Relaxed structures from a DFT study of the surface groups on α-quartz SiO2(10-10) with 7.6 vicinal silanols per nm²

They can include metastable forms, forms that only their symmetry keeps from distorting, and reference structures, such as a clean host or a free molecule. Many lattices were held, and may come from another functional. Learned potentials proposed many of the starting structures, and made any amorphous part.

A slab (20 H, 70 O and 30 Si atoms), relaxed in r2SCAN+rVV10 with the first 50 atoms held:
120
Lattice="11.1211 0 0 0.9374 11.7659 0 0 0 19" pbc="T T F"
O 2.27 1.44 4.75
H 1.326 1.627 4.808
O 9.13 3.794 4.75
H 8.186 3.98 4.808
O 4.869 6.147 4.75
H 3.925 6.333 4.808
O 11.729 8.5 4.75
H 10.785 8.686 4.808
O 7.468 10.853 4.75
H 6.524 11.04 4.808
H 9.507 0.821 4.9
H 5.245 3.174 4.9
H 0.985 5.527 4.9
H 7.845 7.88 4.9
H 3.584 10.234 4.9
O 10.154 1.363 5.357
O 5.893 3.716 5.357
O 1.633 6.069 5.357
O 8.493 8.422 5.357
O 4.232 10.776 5.357
Si 2.844 0.477 5.916
Si 9.704 2.83 5.916
Si 5.443 5.183 5.916
Si 1.182 7.536 5.916
Si 8.042 9.889 5.916
O 4.239 1.069 6.479
O 11.099 3.422 6.479
O 6.838 5.776 6.479
O 2.577 8.129 6.479
O 9.437 10.482 6.479
O 1.736 0.404 7.085
O 8.596 2.757 7.085
O 4.335 5.111 7.085
O 11.195 7.464 7.085
O 6.935 9.817 7.085
O 6.589 1.14 7.647
O 2.328 3.493 7.647
O 9.188 5.846 7.647
O 4.928 8.199 7.647
O 11.788 10.553 7.647
Si 5.005 1.33 7.873
Si 0.744 3.684 7.873
Si 7.604 6.037 7.873
Si 3.343 8.39 7.873
Si 10.203 10.743 7.873
Si 8.002 1.723 8.175
Si 3.741 4.076 8.175
Si 10.601 6.429 8.175
Si 6.34 8.782 8.175
Si 2.079 11.135 8.175
O 9.006 0.482 8.403
O 4.745 2.836 8.403
O 0.484 5.189 8.403
O 7.344 7.542 8.403
O 3.083 9.895 8.403
O 4.447 0.282 8.967
O 11.306 2.636 8.967
O 7.046 4.989 8.967
O 2.785 7.341 8.966
O 9.645 9.695 8.966
O 0.943 0.154 9.568
O 7.803 2.507 9.568
O 3.543 4.861 9.569
O 10.403 7.214 9.569
O 6.142 9.567 9.569
Si 0.6 1.623 10.151
Si 7.46 3.976 10.151
Si 3.2 6.33 10.151
Si 10.059 8.683 10.151
Si 5.799 11.036 10.151
O 1.921 2.199 10.891
O 8.782 4.551 10.891
O 4.521 6.906 10.89
O 11.381 9.259 10.89
O 7.12 11.611 10.891
O 10.458 1.498 11.148
O 6.197 3.852 11.148
O 1.937 6.206 11.148
O 8.796 8.558 11.148
O 4.535 10.912 11.148
O 4.273 2.292 12.138
O 11.134 4.645 12.137
O 6.873 6.999 12.138
O 2.612 9.351 12.137
O 9.472 11.705 12.138
Si 6.948 0.195 12.27
Si 2.686 2.549 12.27
Si 9.547 4.901 12.27
Si 5.286 7.255 12.27
Si 1.025 9.607 12.269
Si 9.988 0.61 12.421
Si 5.727 2.964 12.421
Si 1.466 5.318 12.421
Si 8.326 7.67 12.421
Si 4.065 10.024 12.421
O 6.766 1.751 12.643
O 2.506 4.105 12.643
O 9.366 6.457 12.643
O 5.104 8.811 12.644
O 11.965 11.163 12.643
O 2.128 1.596 13.476
O 8.99 3.948 13.477
O 4.728 6.302 13.476
O 11.588 8.654 13.476
O 7.328 11.008 13.477
H 1.194 1.659 13.734
H 8.056 4.012 13.735
H 3.793 6.364 13.734
H 10.654 8.717 13.733
H 6.393 11.071 13.734
H 2.824 0.032 13.763
O 10.12 1.504 13.76
H 9.686 2.384 13.764
O 5.858 3.858 13.76
H 5.422 4.737 13.764
O 1.597 6.211 13.761
H 1.162 7.09 13.764
O 8.458 8.564 13.76
H 8.025 9.444 13.764
O 4.195 10.918 13.76

A slab (20 H, 70 O and 30 Si atoms), relaxed in rev-vdW-DF2 with the first 50 atoms held:
120
Lattice="11.1211 0 0 0.9374 11.7659 0 0 0 19" pbc="T T F"
O 2.27 1.44 4.75
H 1.326 1.627 4.808
O 9.13 3.794 4.75
H 8.186 3.98 4.808
O 4.869 6.147 4.75
H 3.925 6.333 4.808
O 11.729 8.5 4.75
H 10.785 8.686 4.808
O 7.468 10.853 4.75
H 6.524 11.04 4.808
H 9.507 0.821 4.9
H 5.245 3.174 4.9
H 0.985 5.527 4.9
H 7.845 7.88 4.9
H 3.584 10.234 4.9
O 10.154 1.363 5.357
O 5.893 3.716 5.357
O 1.633 6.069 5.357
O 8.493 8.422 5.357
O 4.232 10.776 5.357
Si 2.844 0.477 5.916
Si 9.704 2.83 5.916
Si 5.443 5.183 5.916
Si 1.182 7.536 5.916
Si 8.042 9.889 5.916
O 4.239 1.069 6.479
O 11.099 3.422 6.479
O 6.838 5.776 6.479
O 2.577 8.129 6.479
O 9.437 10.482 6.479
O 1.736 0.404 7.085
O 8.596 2.757 7.085
O 4.335 5.111 7.085
O 11.195 7.464 7.085
O 6.935 9.817 7.085
O 6.589 1.14 7.647
O 2.328 3.493 7.647
O 9.188 5.846 7.647
O 4.928 8.199 7.647
O 11.788 10.553 7.647
Si 5.005 1.33 7.873
Si 0.744 3.684 7.873
Si 7.604 6.037 7.873
Si 3.343 8.39 7.873
Si 10.203 10.743 7.873
Si 8.002 1.723 8.175
Si 3.741 4.076 8.175
Si 10.601 6.429 8.175
Si 6.34 8.782 8.175
Si 2.079 11.135 8.175
O 9.023 0.489 8.415
O 4.762 2.842 8.415
O 0.501 5.196 8.415
O 7.361 7.549 8.415
O 3.1 9.902 8.415
O 4.436 0.286 8.983
O 11.295 2.639 8.982
O 7.035 4.992 8.982
O 2.774 7.345 8.982
O 9.633 9.699 8.983
O 0.94 0.147 9.588
O 7.8 2.5 9.587
O 3.54 4.853 9.588
O 10.4 7.207 9.587
O 6.139 9.56 9.587
Si 0.588 1.622 10.18
Si 7.449 3.976 10.18
Si 3.189 6.329 10.18
Si 10.048 8.682 10.18
Si 5.788 11.035 10.18
O 1.917 2.197 10.937
O 8.777 4.55 10.937
O 4.516 6.904 10.938
O 11.376 9.257 10.938
O 7.116 11.61 10.938
O 10.429 1.501 11.176
O 6.169 3.854 11.176
O 1.908 6.207 11.175
O 8.768 8.56 11.176
O 4.507 10.913 11.176
O 4.275 2.255 12.213
O 11.135 4.608 12.213
O 6.874 6.962 12.214
O 2.614 9.315 12.214
O 9.474 11.668 12.215
Si 6.94 0.188 12.335
Si 2.68 2.541 12.333
Si 9.539 4.894 12.334
Si 5.278 7.248 12.334
Si 1.018 9.601 12.334
Si 9.989 0.614 12.477
Si 5.728 2.966 12.476
Si 1.467 5.319 12.476
Si 8.327 7.673 12.477
Si 4.066 10.026 12.477
O 6.798 1.763 12.697
O 2.537 4.116 12.695
O 9.397 6.469 12.696
O 5.136 8.823 12.697
O 11.997 11.177 12.696
O 2.103 1.602 13.559
O 8.964 3.954 13.56
O 4.702 6.308 13.559
O 11.563 8.661 13.559
O 7.302 11.014 13.56
H 2.818 0.052 13.829
O 10.139 1.523 13.82
H 1.153 1.667 13.804
H 9.68 2.405 13.83
O 5.876 3.876 13.819
H 8.013 4.02 13.805
H 5.416 4.757 13.829
O 1.616 6.229 13.819
H 3.751 6.375 13.805
H 1.156 7.11 13.83
O 8.477 8.582 13.82
H 10.612 8.728 13.806
H 8.017 9.464 13.831
O 4.215 10.937 13.819
H 6.351 11.08 13.806

A slab (20 H, 70 O and 30 Si atoms), relaxed in PBEsol with the first 50 atoms held:
120
Lattice="11.1211 0 0 0.9374 11.7659 0 0 0 19" pbc="T T F"
O 2.27 1.44 4.75
H 1.326 1.627 4.808
O 9.13 3.794 4.75
H 8.186 3.98 4.808
O 4.869 6.147 4.75
H 3.925 6.333 4.808
O 11.729 8.5 4.75
H 10.785 8.686 4.808
O 7.468 10.853 4.75
H 6.524 11.04 4.808
H 9.507 0.821 4.9
H 5.245 3.174 4.9
H 0.985 5.527 4.9
H 7.845 7.88 4.9
H 3.584 10.234 4.9
O 10.154 1.363 5.357
O 5.893 3.716 5.357
O 1.633 6.069 5.357
O 8.493 8.422 5.357
O 4.232 10.776 5.357
Si 2.844 0.477 5.916
Si 9.704 2.83 5.916
Si 5.443 5.183 5.916
Si 1.182 7.536 5.916
Si 8.042 9.889 5.916
O 4.239 1.069 6.479
O 11.099 3.422 6.479
O 6.838 5.776 6.479
O 2.577 8.129 6.479
O 9.437 10.482 6.479
O 1.736 0.404 7.085
O 8.596 2.757 7.085
O 4.335 5.111 7.085
O 11.195 7.464 7.085
O 6.935 9.817 7.085
O 6.589 1.14 7.647
O 2.328 3.493 7.647
O 9.188 5.846 7.647
O 4.928 8.199 7.647
O 11.788 10.553 7.647
Si 5.005 1.33 7.873
Si 0.744 3.684 7.873
Si 7.604 6.037 7.873
Si 3.343 8.39 7.873
Si 10.203 10.743 7.873
Si 8.002 1.723 8.175
Si 3.741 4.076 8.175
Si 10.601 6.429 8.175
Si 6.34 8.782 8.175
Si 2.079 11.135 8.175
O 9.016 0.487 8.41
O 4.755 2.84 8.41
O 0.494 5.193 8.41
O 7.354 7.546 8.41
O 3.093 9.899 8.409
O 4.446 0.288 8.987
O 11.306 2.642 8.987
O 7.045 4.995 8.987
O 2.784 7.348 8.987
O 9.644 9.701 8.987
O 0.953 0.154 9.58
O 7.814 2.508 9.58
O 3.553 4.861 9.58
O 10.413 7.214 9.58
O 6.152 9.567 9.58
Si 0.574 1.616 10.181
Si 7.435 3.969 10.181
Si 3.174 6.322 10.181
Si 10.033 8.675 10.181
Si 5.773 11.029 10.181
O 1.869 2.198 10.98
O 8.729 4.552 10.981
O 4.468 6.905 10.98
O 11.328 9.259 10.98
O 7.067 11.612 10.98
O 10.399 1.458 11.144
O 6.138 3.812 11.144
O 1.877 6.164 11.144
O 8.737 8.518 11.144
O 4.476 10.871 11.143
O 4.221 2.309 12.252
O 11.081 4.663 12.253
O 6.819 7.016 12.253
O 2.559 9.37 12.252
O 9.418 11.722 12.253
Si 6.884 0.205 12.373
Si 2.623 2.557 12.373
Si 9.483 4.911 12.373
Si 5.222 7.264 12.373
Si 0.961 9.617 12.372
Si 9.947 0.638 12.481
Si 5.687 2.992 12.481
Si 1.426 5.345 12.481
Si 8.286 7.698 12.481
Si 4.025 10.052 12.48
O 6.716 1.769 12.749
O 2.455 4.121 12.749
O 9.315 6.475 12.749
O 5.054 8.828 12.748
O 11.914 11.181 12.749
O 2.061 1.597 13.585
O 8.922 3.951 13.586
O 4.66 6.304 13.586
O 11.52 8.657 13.585
O 7.259 11.01 13.586
H 2.803 0.117 13.795
H 1.096 1.637 13.798
O 10.142 1.59 13.784
H 9.662 2.47 13.795
O 5.881 3.944 13.784
H 7.957 3.99 13.798
H 5.404 4.825 13.793
O 1.622 6.297 13.783
H 3.695 6.344 13.798
H 1.143 7.177 13.793
O 8.481 8.65 13.784
H 10.556 8.697 13.798
H 8.003 9.531 13.794
O 4.22 11.003 13.783
H 6.294 11.049 13.798
